Relaxed point defects in Hf2P2O9 (Cmce)

Each is one defect in a periodic cell, named by the atoms that it adds and removes. Nearby atoms may have rearranged, and its site needn't be the most stable one. Unless it was free, the lattice is the bulk crystal's, which may come from another functional.

P in place of one O atom (Hf16O71P17, charge -1), loosely relaxed in r2SCAN:
104
Lattice="6.6103 -8.6609 0 -6.6103 -8.6609 0 0 0 -11.8644" pbc="T T T"
O -0.04 -8.701 -11.863
O 3.177 -4.337 -11.835
O 6.451 -8.831 -11.597
Hf -0.012 -15.593 -11.179
Hf -3.303 -11.222 -11.12
Hf 3.307 -11.247 -11.142
Hf 0.021 -6.917 -11.141
O -1.158 -11.429 -10.882
O -4.437 -7.061 -10.861
O 2.139 -7.073 -10.884
O 4.46 -6.992 -10.877
O -1.171 -2.805 -10.896
O 1.162 -2.671 -10.85
O 1.172 -11.326 -10.84
O -2.102 -6.987 -10.795
O 0.092 -13.589 -10.414
O -3.211 -9.23 -10.38
O 3.359 -9.245 -10.421
O 0.098 -4.927 -10.374
P 0.024 -12.117 -10.131
P 3.323 -7.766 -10.146
P -3.276 -7.749 -10.098
P 0.019 -3.448 -10.122
O 3.309 -11.814 -9.166
O 0.009 -7.503 -9.171
O 0.064 -16.092 -9.128
O -3.316 -11.776 -9.149
O -0.015 -11.814 -8.654
O 3.307 -7.482 -8.666
O -3.313 -7.481 -8.611
O -0.016 -3.134 -8.645
P 0.013 -16.384 -7.665
P -3.328 -12.065 -7.674
P 3.289 -12.07 -7.684
P -0.017 -7.753 -7.692
O -0.03 -9.227 -7.388
O -3.345 -4.883 -7.377
O 3.259 -4.885 -7.41
O -0.01 -0.546 -7.374
O 2.129 -11.316 -6.963
O -1.179 -7.009 -6.963
O 1.147 -7.022 -6.955
O -1.17 -15.66 -6.944
O 1.167 -15.682 -6.872
O -2.16 -11.353 -6.926
O -4.488 -11.327 -6.932
O 4.457 -11.341 -6.945
Hf -0.013 -11.221 -6.696
Hf -3.335 -6.877 -6.659
Hf 3.29 -6.886 -6.706
Hf -0.018 -2.531 -6.679
O 0.012 -13.025 -6.042
O 3.284 -8.66 -5.951
O -3.293 -8.658 -5.911
O -0.016 -4.318 -5.935
Hf -0.064 -14.732 -5.157
Hf -3.321 -10.439 -5.175
Hf 3.29 -10.437 -5.197
Hf -0.025 -6.112 -5.218
O -2.169 -5.963 -4.991
O 2.088 -5.979 -4.962
O 4.389 -6 -5.01
O -1.178 -10.337 -4.922
O 1.149 -10.318 -4.936
O -1.181 -1.649 -4.923
O 1.145 -1.605 -4.922
O -4.508 -5.956 -4.785
O -0.083 -16.74 -4.469
O -3.347 -12.443 -4.492
O 3.29 -12.414 -4.524
O -0.029 -8.115 -4.496
P -0.016 -9.59 -4.192
P 3.258 -5.263 -4.219
P -3.278 -5.219 -4.165
P -0.031 -0.896 -4.176
O -0.49 -13.786 -3.397
O -3.318 -9.868 -3.21
O 3.289 -9.855 -3.23
O -0.004 -5.545 -3.241
O -0.006 -9.855 -2.711
O 3.251 -5.564 -2.748
O -3.037 -5.412 -2.7
O -0.022 -1.186 -2.698
P -0.1 -13.867 -1.908
P 0.053 -5.261 -1.762
P 1.143 -15.467 -1.664
P -3.208 -9.602 -1.729
P 3.327 -9.592 -1.746
O 3.383 -8.118 -1.453
O 0.099 -3.783 -1.479
O 0.172 -12.435 -1.439
O -2.911 -8.168 -1.415
O -1.275 -14.417 -0.982
O -2.128 -10.504 -1.047
O 4.475 -10.377 -1.034
O 2.152 -10.288 -0.994
O -4.442 -10.174 -0.952
O -1.088 -5.962 -0.968
O 1.201 -6.034 -1.049
Hf 3.309 -6.103 -0.752
Hf 0.016 -10.496 -0.747
Hf -3.202 -6.142 -0.735
Hf 0.008 -1.789 -0.721
O 3.214 -13.023 -0.004

P in place of one O atom (Hf16O71P17, charge +2, atomic moments summing to 0.6 μB), loosely relaxed in r2SCAN:
104
Lattice="6.6103 -8.6609 0 -6.6103 -8.6609 0 0 0 -11.8644" pbc="T T T"
O -6.477 -8.726 -11.759
Hf -0.02 -15.604 -11.074
Hf 3.328 -11.201 -11.098
Hf -3.287 -10.999 -11.071
Hf -0.037 -6.762 -11.054
O 1.133 -11.4 -10.951
O -2.165 -7.063 -10.914
O 4.428 -7.046 -10.884
O 1.245 -2.815 -10.939
O -1.111 -2.592 -10.853
O -1.168 -11.162 -10.812
O -4.49 -6.9 -10.833
O 2.129 -6.893 -10.838
O -0.221 -13.51 -10.526
O 3.155 -9.19 -10.451
O -3.463 -9.17 -10.372
O -0.103 -4.848 -10.365
P -0.044 -12.058 -10.151
P -3.349 -7.666 -10.11
P 3.249 -7.727 -10.109
P 0.024 -3.367 -10.118
O -0.007 -16.14 -9.152
O -3.284 -11.796 -9.2
O 3.332 -11.791 -9.17
O -0.02 -7.44 -9.15
O 0.048 -11.837 -8.672
O 0.094 -3.063 -8.657
O 3.289 -7.48 -8.637
O -3.279 -7.427 -8.64
P 0.007 -16.432 -7.674
P -3.277 -12.077 -7.697
P 3.335 -12.082 -7.686
P -0.001 -7.751 -7.67
O 0.003 -9.234 -7.427
O -3.281 -4.898 -7.409
O 3.33 -4.895 -7.438
O 0.015 -0.58 -7.388
O -1.156 -15.688 -6.951
O 1.18 -15.69 -6.96
O 4.506 -11.356 -6.954
O -2.109 -11.345 -6.969
O 2.171 -11.344 -6.955
O -4.432 -11.348 -6.942
O -1.159 -7.034 -6.911
O 1.167 -7.033 -6.93
Hf 0.034 -11.215 -6.693
Hf -3.287 -6.88 -6.65
Hf 3.306 -6.887 -6.676
Hf 0.037 -2.569 -6.656
O 0.017 -12.989 -5.94
O -3.29 -8.672 -5.926
O 3.335 -8.662 -5.938
O 0.021 -4.358 -5.943
Hf 0.019 -14.796 -5.286
Hf 3.338 -10.451 -5.23
Hf -3.269 -10.446 -5.19
Hf 0.005 -6.13 -5.187
O -4.456 -5.976 -4.957
O -1.133 -10.333 -4.932
O 1.193 -10.312 -4.942
O -2.13 -5.983 -4.902
O 2.152 -5.989 -4.949
O 4.484 -5.982 -4.95
O -1.131 -1.668 -4.927
O 1.2 -1.661 -4.909
O 0.018 -16.768 -4.517
O 3.313 -12.427 -4.495
O -3.289 -12.449 -4.419
O 0.013 -8.122 -4.416
P 0.028 -9.606 -4.183
P 3.314 -5.276 -4.206
P -3.307 -5.237 -4.2
P 0.025 -0.914 -4.2
O 0.053 -14.292 -3.282
O 3.339 -9.869 -3.246
O -3.209 -9.849 -3.19
O 0.055 -5.547 -3.209
O 0.039 -9.944 -2.7
O 3.314 -5.631 -2.725
O -3.34 -5.492 -2.712
O 0.023 -1.144 -2.706
P -0.232 -14.277 -1.819
P 3.272 -9.642 -1.776
P -0.015 -5.21 -1.751
P -3.351 -9.476 -1.743
P -1.408 -12.465 -1.517
O 3.087 -8.158 -1.469
O -3.586 -8.01 -1.518
O -0.103 -3.73 -1.502
O -1.217 -15.288 -1.179
O 2.135 -10.422 -1.053
O 1.026 -14.52 -0.951
O -4.433 -10.363 -1.024
O 4.468 -10.223 -0.98
O -1.157 -5.98 -1.01
O 1.195 -5.802 -0.932
O -2.157 -9.951 -0.845
Hf 3.245 -6.321 -0.808
Hf -3.328 -6.056 -0.776
Hf 0.012 -1.775 -0.782
Hf 0.038 -10.238 -0.681
O -2.607 -12.884 -0.485
O 0.139 -8.497 -0.052
O -3.264 -4.303 -0.003

P in place of one O atom (Hf16O71P17, charge +4, atomic moments summing to 0.6 μB), loosely relaxed in r2SCAN:
104
Lattice="6.6103 -8.6609 0 -6.6103 -8.6609 0 0 0 -11.8644" pbc="T T T"
O 0.053 -8.641 -11.861
O -3.247 -13.002 -11.84
Hf -3.327 -11.218 -11.059
Hf 3.279 -11.176 -11.109
O 1.135 -11.367 -10.959
Hf 0.021 -6.91 -11.008
Hf -0.037 -15.39 -10.948
O -1.192 -11.273 -10.865
O -2.156 -7.102 -10.904
O -4.489 -6.849 -10.899
O -1.185 -2.688 -10.891
O 1.123 -2.669 -10.882
O 4.505 -7.114 -10.829
O 2.182 -6.987 -10.792
O -0.052 -13.502 -10.457
O -3.546 -9.181 -10.466
O -0.016 -4.892 -10.459
O 3.24 -9.245 -10.379
P -0.026 -11.995 -10.141
P -3.38 -7.722 -10.139
P -0.023 -3.423 -10.118
P 3.305 -7.79 -10.047
O 0.043 -16.187 -9.171
O -3.306 -11.85 -9.158
O 3.293 -11.793 -9.18
O 0.076 -7.433 -9.09
O 0.029 -11.769 -8.673
O -3.321 -7.436 -8.677
O 3.347 -7.511 -8.588
O -0.022 -3.166 -8.649
P 0.044 -16.461 -7.657
P -3.301 -12.108 -7.664
P 3.306 -12.073 -7.69
P 0.057 -7.731 -7.604
O 0.052 -9.209 -7.36
O -3.323 -4.892 -7.423
O 0.038 -0.608 -7.412
O 3.283 -4.917 -7.349
O -1.121 -15.704 -6.967
O 1.205 -15.704 -6.959
O -2.123 -11.366 -6.955
O -4.451 -11.338 -6.951
O 4.484 -11.38 -6.937
O 2.157 -11.335 -6.94
O -1.121 -6.991 -6.912
O 1.221 -7.005 -6.84
Hf 0.026 -11.202 -6.665
Hf -3.255 -6.844 -6.689
Hf 0.01 -2.595 -6.663
Hf 3.349 -6.923 -6.635
O 0.048 -13.002 -5.97
O -3.268 -8.625 -5.956
O 3.357 -8.677 -5.884
O 0.102 -4.356 -5.905
Hf 0.059 -14.78 -5.271
Hf -3.283 -10.402 -5.282
Hf 3.319 -10.478 -5.18
Hf 0.018 -6.115 -5.141
O -2.078 -14.589 -5.027
O -1.147 -10.302 -4.948
O 1.185 -10.318 -4.92
O -4.457 -6.001 -4.903
O -2.119 -5.967 -4.917
O -1.142 -1.697 -4.933
O 1.193 -1.64 -4.943
O 2.223 -5.981 -4.568
O -0.017 -16.778 -4.458
O 0.025 -8.097 -4.467
O 3.305 -12.456 -4.36
O -3.238 -12.37 -4.442
P 0.018 -9.576 -4.204
P -3.293 -5.28 -4.156
P 3.463 -5.171 -4.223
P 0.009 -0.943 -4.217
O -0.14 -14.149 -3.271
O -3.274 -9.829 -3.253
O 3.361 -9.848 -3.218
O -0.06 -5.532 -3.194
O 0.009 -9.844 -2.716
O -3.303 -5.673 -2.676
O 3.991 -5.295 -2.653
O 0.024 -1.25 -2.717
P -1.008 -13.682 -2.153
P -3.41 -9.73 -1.786
P 3.309 -9.533 -1.759
O -0.738 -12.305 -1.671
P 0.043 -5.292 -1.736
P -5.467 -7.659 -1.617
O -3.855 -8.199 -1.455
O 3.286 -8.041 -1.49
O -0.043 -3.809 -1.434
O -4.505 -10.568 -1.106
O 1.263 -5.949 -1.056
O -1.115 -14.688 -0.968
O 2.154 -10.28 -1.016
O 4.497 -10.189 -0.949
O -2.2 -10.049 -0.928
O -1.086 -6.03 -0.945
Hf -0.013 -10.379 -0.791
Hf -0.048 -1.947 -0.802
Hf -3.122 -6.037 -0.703
Hf 3.29 -6.161 -0.581
O -6.259 -8.43 -0.434
O 3.247 -12.956 -0.1

P in place of one Hf atom (Hf15O72P17, charge +1), loosely relaxed in r2SCAN:
104
Lattice="6.6103 -8.6609 0 -6.6103 -8.6609 0 0 0 -11.8644" pbc="T T T"
O -0.064 -8.732 -11.793
O 0.103 -16.574 -11.524
Hf -0.027 -6.893 -11.161
Hf -3.336 -11.244 -11.127
Hf 3.308 -11.185 -11.095
O -1.176 -11.715 -10.895
O 1.174 -11.651 -10.898
O -2.236 -6.964 -10.891
O 4.335 -6.965 -10.89
O -1.157 -2.588 -10.864
O 1.129 -2.644 -10.885
O 2.006 -7.023 -10.847
P 0.472 -15.53 -10.569
O 0.063 -13.986 -10.562
O -4.54 -6.748 -10.585
O -3.479 -9.135 -10.451
O 3.2 -9.211 -10.413
O -0.068 -4.85 -10.444
P 0.018 -12.373 -10.186
P 3.224 -7.711 -10.155
P -3.29 -7.708 -10.064
P -0.024 -3.39 -10.117
O 3.349 -11.806 -9.164
O -3.35 -11.733 -9.16
O -0.097 -7.421 -9.171
O 0.101 -15.983 -9.131
O 0.019 -12.235 -8.697
O 3.251 -7.468 -8.657
O -3.232 -7.492 -8.589
O 0.003 -3.107 -8.642
P 3.319 -12.072 -7.68
P -3.308 -12.046 -7.684
P -0.014 -7.768 -7.712
P 0.038 -16.369 -7.607
O 0.007 -9.265 -7.494
O 0.025 -0.528 -7.481
O -3.296 -4.889 -7.396
O 3.311 -4.866 -7.431
O -1.156 -15.642 -6.993
O -2.116 -11.323 -6.986
O 2.132 -11.33 -6.991
O 1.157 -7.052 -6.968
O 1.203 -15.653 -6.921
O -4.459 -11.323 -6.915
O 4.472 -11.326 -6.936
O -1.152 -7.072 -6.898
Hf 0.008 -11.241 -6.725
Hf 3.288 -6.864 -6.727
Hf 0.005 -2.552 -6.66
Hf -3.259 -6.878 -6.623
O 0.003 -4.337 -5.982
O 0.015 -12.975 -5.938
O -3.317 -8.656 -5.891
O 3.332 -8.629 -5.936
Hf -3.293 -10.441 -5.159
Hf 3.302 -10.403 -5.2
Hf 0.031 -6.12 -5.213
Hf 0.001 -14.735 -5.144
O 1.166 -10.3 -4.955
O 2.143 -5.956 -5.005
O -2.106 -5.942 -4.968
O -1.156 -10.306 -4.948
O -4.432 -5.966 -4.933
O 4.475 -5.978 -4.944
O -1.159 -1.633 -4.921
O 1.168 -1.65 -4.893
O 3.316 -12.397 -4.551
O 0.011 -16.748 -4.485
O -3.287 -12.43 -4.514
O 0.009 -8.095 -4.457
P 0.004 -9.579 -4.2
P -3.268 -5.2 -4.241
P 3.299 -5.249 -4.217
P 0.001 -0.899 -4.183
O 0.062 -14.09 -3.287
O 0.02 -5.435 -3.254
O -3.294 -9.856 -3.175
O 3.309 -9.897 -3.203
O 3.212 -5.528 -2.753
O -3.196 -5.444 -2.763
O -0.003 -9.861 -2.713
O -0.018 -1.145 -2.682
P 0.005 -13.892 -1.774
P 0.013 -5.245 -1.763
P -3.325 -9.535 -1.704
P 3.281 -9.548 -1.737
O -0.003 -12.396 -1.499
O 3.179 -8.074 -1.501
O -0.024 -3.727 -1.451
O -3.307 -8.058 -1.428
O -1.243 -14.542 -1.214
O 1.265 -14.514 -1.153
O -1.166 -5.961 -1.05
O 2.153 -10.333 -0.976
O -4.545 -10.207 -0.977
O 4.507 -10.161 -0.962
O 1.158 -5.949 -1.013
O -2.189 -10.301 -0.93
Hf -3.336 -6.014 -0.85
Hf -0.005 -10.49 -0.779
Hf 3.393 -6.11 -0.752
Hf -0.017 -1.872 -0.78
O -3.184 -4.273 -0.046
O 3.168 -4.301 -0.038

P in place of one Hf atom (Hf15O72P17, charge +2, atomic moments summing to 0.9 μB), loosely relaxed in r2SCAN:
104
Lattice="6.6103 -8.6609 0 -6.6103 -8.6609 0 0 0 -11.8644" pbc="T T T"
O -0.047 -8.73 -11.774
O -0.144 -16.324 -11.476
Hf -3.336 -11.253 -11.122
Hf 3.324 -11.224 -11.116
Hf -0.037 -6.905 -11.138
O -1.171 -11.639 -10.883
O 1.178 -11.55 -10.879
O -2.266 -6.995 -10.891
O -1.149 -2.653 -10.895
O 1.137 -2.698 -10.914
O 2.071 -7.058 -10.827
O 4.363 -6.907 -10.845
O -4.593 -6.793 -10.604
P 0.438 -15.382 -10.473
O 0.1 -13.854 -10.5
O -3.535 -9.152 -10.467
O 3.339 -9.22 -10.433
O -0.054 -4.891 -10.434
P 0.025 -12.24 -10.146
P 3.251 -7.758 -10.115
P -3.319 -7.738 -10.059
P -0.014 -3.423 -10.125
O 3.34 -11.798 -9.175
O -3.334 -11.724 -9.163
O -0.087 -7.445 -9.179
O 0.078 -15.883 -9.059
O 0.017 -12.113 -8.665
O 0.012 -3.119 -8.659
O -3.261 -7.516 -8.589
O 3.292 -7.507 -8.633
P 3.316 -12.068 -7.689
P -3.3 -12.046 -7.687
P -0.011 -7.774 -7.714
P 0.032 -16.373 -7.562
O 0.011 -9.264 -7.484
O 0.027 -0.532 -7.519
O -3.309 -4.888 -7.413
O 3.322 -4.871 -7.446
O -2.118 -11.323 -6.974
O 2.138 -11.325 -6.985
O 1.16 -7.044 -6.986
O -1.16 -15.667 -6.927
O 1.199 -15.677 -6.866
O -4.456 -11.325 -6.925
O 4.475 -11.328 -6.95
O -1.155 -7.066 -6.922
Hf 0.011 -11.23 -6.688
Hf 3.288 -6.86 -6.696
Hf 0.007 -2.561 -6.67
Hf -3.26 -6.865 -6.621
O 0.017 -12.987 -5.953
O 0.005 -4.33 -5.976
O -3.302 -8.641 -5.892
O 3.314 -8.622 -5.922
Hf 0.022 -6.129 -5.253
Hf -3.292 -10.428 -5.177
Hf 3.306 -10.407 -5.21
Hf 0.008 -14.724 -5.127
O -2.103 -5.934 -4.985
O 2.137 -5.941 -5.024
O -1.154 -1.617 -4.951
O -1.154 -10.306 -4.94
O 1.17 -10.306 -4.942
O -4.43 -5.956 -4.916
O 4.465 -5.963 -4.936
O 1.167 -1.63 -4.922
O -3.3 -12.411 -4.515
O 3.329 -12.39 -4.543
O 0.015 -8.095 -4.493
O 0.009 -16.741 -4.449
P 0.007 -9.571 -4.207
P -3.257 -5.194 -4.245
P 3.284 -5.226 -4.24
P 0.002 -0.899 -4.191
O 0.044 -14.059 -3.285
O 0.022 -5.543 -3.269
O -3.295 -9.86 -3.187
O 3.321 -9.885 -3.211
O 3.172 -5.508 -2.772
O -3.164 -5.442 -2.766
O -0.002 -9.825 -2.713
O -0.017 -1.199 -2.699
P 0.007 -13.866 -1.778
P 0.008 -5.353 -1.789
P -3.34 -9.557 -1.716
P 3.313 -9.565 -1.743
O 0.024 -12.377 -1.475
O 3.272 -8.089 -1.473
O -0.023 -3.831 -1.501
O -3.354 -8.08 -1.426
O -1.261 -14.488 -1.223
O 1.25 -14.525 -1.164
O 2.169 -10.317 -0.976
O -4.554 -10.249 -0.994
O 4.525 -10.227 -0.983
O -1.166 -6.038 -1.048
O 1.16 -6.019 -1.018
O -2.195 -10.299 -0.933
Hf -3.346 -6.048 -0.888
Hf 0.003 -10.46 -0.802
Hf 3.382 -6.099 -0.843
Hf -0.016 -2.017 -0.848
O -3.207 -4.321 -0.031
O 3.183 -4.336 -0.015
